Relaxed structures: P21/c Bi2O3(010) on R-3m Bi2GeTe4(0001)

2 cells of Bi2O3(010) on 5 of Bi2GeTe4(0001), with [101] along [10-10]; the film is strained by +4.9% and −3.9% in the plane and +0.7% along its normal. The learned potential PET-MAD placed the film on the substrate, for up to three pairs of terminations. DFT then relaxed up to 6 Å on each side of the interface, with the rest of the substrate held and the rest of the film rigid, and the same atoms of each slab alone.

The interface (60 Bi, 10 Ge, 60 O and 40 Te atoms), relaxed in r2SCAN+rVV10:
170
Lattice="0 7.5043 0 -10.8315 -3.7521 0 0 0 60.48" pbc="T T F"
Te -8.662 -2.5 6.564
Te -10.829 1.252 6.564
Te -6.496 1.252 6.564
Te -2.163 1.252 6.564
Te -4.33 5.005 6.564
Bi -10.826 -3.751 8.307
Bi -8.66 0.001 8.307
Bi -4.327 0.001 8.307
Bi -6.493 3.754 8.307
Bi -2.161 3.754 8.307
Te -10.829 -1.249 10.415
Te -6.497 -1.249 10.415
Te -8.663 2.503 10.415
Te -4.331 2.503 10.415
Te -2.164 6.255 10.415
Ge -8.665 -2.501 12.052
Ge -6.499 1.251 12.052
Ge -2.166 1.251 12.052
Ge -4.333 5.003 12.052
Ge 0 5.003 12.052
Te -8.665 0 13.699
Te -4.333 0 13.699
Te 0 0 13.699
Te -6.499 3.752 13.699
Te -2.166 3.752 13.699
Bi -6.499 -1.251 15.791
Bi -8.665 2.501 15.791
Bi -4.333 2.501 15.791
Bi 0 2.501 15.791
Bi -2.166 6.254 15.791
Te -8.665 -2.501 17.537
Te -6.499 1.251 17.537
Te -2.166 1.251 17.537
Te -4.333 5.003 17.537
Te 0 5.003 17.537
Te -8.665 0 20.659
Te -4.333 0 20.659
Te 0 0 20.659
Te -6.499 3.752 20.659
Te -2.166 3.752 20.659
Bi -6.499 -1.251 22.404
Bi -8.665 2.501 22.404
Bi -4.333 2.501 22.404
Bi 0 2.501 22.404
Bi -2.166 6.254 22.404
Te -8.665 -2.501 24.497
Te -6.499 1.251 24.497
Te -2.166 1.251 24.497
Te -4.333 5.003 24.497
Te 0 5.003 24.497
Ge -8.665 0 26.144
Ge -4.333 0 26.144
Ge 0 0 26.144
Ge -6.499 3.752 26.144
Ge -2.166 3.752 26.144
Te -10.826 -1.244 27.797
Te -6.476 -1.241 27.777
Te -8.655 2.508 27.797
Te -4.359 2.518 27.792
Te -2.176 6.25 27.8
Bi -2.21 1.276 29.838
Bi -8.678 -2.499 29.87
Bi -10.808 1.257 29.885
Bi -6.512 1.271 29.942
Bi -4.355 5.004 29.91
Te -0.042 0.065 31.539
Te -2.136 3.752 31.613
Te -8.677 0 31.671
Te -4.325 0.021 31.654
Te -6.527 3.746 31.672
O -6.29 5.31 34.52
O -0.822 7.041 34.505
Bi -9.56 2.974 34.633
Bi -4.232 4.919 34.601
O -9.303 -2.689 35.612
O -3.873 -0.803 35.646
Bi -10.261 -0.354 35.714
Bi -4.805 1.505 35.686
O -7.373 2.735 35.875
O -1.931 4.597 35.874
O -4.564 3.683 36.314
Bi -1.826 6.798 36.341
Bi -7.289 -2.526 36.359
O -8.242 -0.325 36.397
O -2.794 1.564 36.352
O -9.976 1.794 36.375
Bi -7.865 1.54 37.532
Bi -2.478 3.405 37.512
O -5.63 1.056 37.55
O -0.243 2.922 37.574
O -8.374 3.867 38.541
O -2.953 5.741 38.543
Bi -10.514 -3.252 38.655
Bi -5.086 -1.376 38.652
Bi -10.014 0.068 39.796
Bi -4.595 1.944 39.8
O -5.418 4.301 39.782
O -0.001 6.178 39.789
O -7.339 -1.061 39.889
O -1.923 0.815 39.889
O -10.124 -2.092 40.391
O -4.708 -0.216 40.391
O -6.619 1.922 40.5
O -1.203 3.798 40.5
Bi -7.431 4.28 40.501
Bi -2.015 6.156 40.501
Bi -6.923 0.075 41.647
Bi -1.507 1.951 41.647
O -9.097 0.477 41.761
O -3.681 2.353 41.761
O -6.378 5.164 42.562
O -0.962 7.04 42.562
Bi -9.616 2.878 42.691
Bi -4.2 4.755 42.691
O -9.321 -2.775 43.842
O -3.905 -0.9 43.842
Bi -10.127 -0.414 43.826
Bi -4.712 1.462 43.826
O -7.397 2.594 43.948
O -1.981 4.47 43.948
O -10.036 1.744 44.45
O -4.621 3.62 44.45
O -8.126 -0.395 44.564
O -2.71 1.482 44.564
Bi -7.309 4.757 44.556
Bi -1.894 6.633 44.556
Bi -7.82 1.459 45.703
Bi -2.405 3.335 45.703
O -5.643 1.064 45.823
O -0.227 2.94 45.823
O -8.361 3.874 46.615
O -2.946 5.75 46.615
Bi -10.537 -3.231 46.748
Bi -5.121 -1.355 46.748
Bi -10.029 0.066 47.886
Bi -4.613 1.942 47.886
O -5.423 4.298 47.888
O -0.007 6.174 47.888
O -7.339 -1.061 48.002
O -1.923 0.815 48.002
O -10.124 -2.092 48.505
O -4.708 -0.216 48.505
O -6.619 1.922 48.614
O -1.203 3.798 48.614
Bi -7.431 4.28 48.614
Bi -2.015 6.156 48.614
Bi -6.939 0.09 49.741
Bi -1.523 1.966 49.741
O -9.079 0.492 49.852
O -3.663 2.368 49.852
O -6.401 5.164 50.805
O -0.985 7.04 50.805
Bi -9.56 2.796 50.881
Bi -4.144 4.672 50.881
O -9.216 -2.819 51.986
O -3.801 -0.943 51.986
Bi -10.187 -0.587 52.068
Bi -4.771 1.289 52.068
O -7.492 2.535 52.094
O -2.077 4.411 52.094
O -10.128 1.634 52.53
O -4.713 3.51 52.53
Bi -7.207 4.707 52.68
Bi -1.792 6.583 52.68
O -8.165 -0.463 52.81
O -2.749 1.413 52.81
Bi -7.812 1.333 53.831
Bi -2.396 3.209 53.831
O -5.766 0.982 53.91
O -0.35 2.858 53.91

The strained slab of P21/c Bi2O3(010) alone (40 Bi and 60 O atoms), relaxed in r2SCAN+rVV10:
100
Lattice="0 7.5043 0 -10.8315 -3.7521 0 0 0 33.6" pbc="T T F"
O -6.273 5.239 7.1
O -0.857 7.114 7.099
Bi -9.637 3.022 7.174
Bi -4.223 4.898 7.174
O -9.297 -2.693 8.206
O -3.881 -0.817 8.206
Bi -10.248 -0.355 8.311
Bi -4.832 1.52 8.31
O -7.346 2.722 8.467
O -1.93 4.597 8.467
O -9.968 1.812 8.906
O -4.551 3.687 8.906
Bi -7.271 4.938 8.936
Bi -1.854 6.813 8.935
O -8.238 -0.324 8.995
O -2.822 1.552 8.995
Bi -7.89 1.543 10.113
Bi -2.475 3.42 10.114
O -5.651 1.065 10.171
O -0.236 2.941 10.172
O -8.384 3.877 11.147
O -2.968 5.753 11.147
Bi -10.519 -3.242 11.256
Bi -5.103 -1.366 11.256
Bi -10.022 0.076 12.4
Bi -4.606 1.952 12.4
O -5.428 4.311 12.387
O -0.012 6.187 12.386
O -7.35 -1.051 12.493
O -1.934 0.825 12.493
O -10.134 -2.082 12.995
O -4.718 -0.206 12.995
O -6.629 1.932 13.104
O -1.213 3.808 13.104
Bi -7.441 4.289 13.105
Bi -2.025 6.165 13.105
Bi -6.933 0.085 14.251
Bi -1.517 1.961 14.251
O -9.107 0.486 14.365
O -3.691 2.362 14.365
O -6.388 5.174 15.166
O -0.972 7.05 15.166
Bi -9.626 2.888 15.295
Bi -4.21 4.764 15.295
O -9.332 -2.766 16.446
O -3.916 -0.89 16.446
Bi -10.138 -0.404 16.43
Bi -4.722 1.472 16.43
O -7.407 2.604 16.552
O -1.992 4.48 16.552
O -10.047 1.753 17.054
O -4.631 3.629 17.054
O -8.136 -0.385 17.169
O -2.72 1.491 17.169
Bi -7.32 4.767 17.16
Bi -1.904 6.643 17.16
Bi -7.831 1.469 18.308
Bi -2.415 3.345 18.308
O -5.653 1.074 18.427
O -0.237 2.95 18.427
O -8.372 3.884 19.22
O -2.956 5.76 19.22
Bi -10.547 -3.221 19.353
Bi -5.131 -1.345 19.353
Bi -10.039 0.076 20.49
Bi -4.623 1.952 20.49
O -5.433 4.308 20.492
O -0.017 6.184 20.492
O -7.35 -1.051 20.607
O -1.934 0.825 20.607
O -10.134 -2.082 21.109
O -4.718 -0.206 21.109
O -6.629 1.932 21.218
O -1.213 3.808 21.218
Bi -7.441 4.289 21.219
Bi -2.025 6.165 21.219
Bi -6.949 0.1 22.345
Bi -1.534 1.976 22.345
O -9.089 0.502 22.456
O -3.674 2.378 22.456
O -6.411 5.174 23.409
O -0.995 7.05 23.409
Bi -9.57 2.806 23.485
Bi -4.154 4.682 23.485
O -9.227 -2.809 24.59
O -3.811 -0.933 24.59
Bi -10.197 -0.577 24.672
Bi -4.781 1.299 24.672
O -7.503 2.545 24.698
O -2.087 4.421 24.698
O -10.139 1.644 25.134
O -4.723 3.52 25.134
Bi -7.218 4.716 25.284
Bi -1.802 6.592 25.284
O -8.175 -0.454 25.415
O -2.759 1.422 25.415
Bi -7.822 1.343 26.435
Bi -2.406 3.219 26.435
O -5.776 0.992 26.514
O -0.36 2.868 26.514
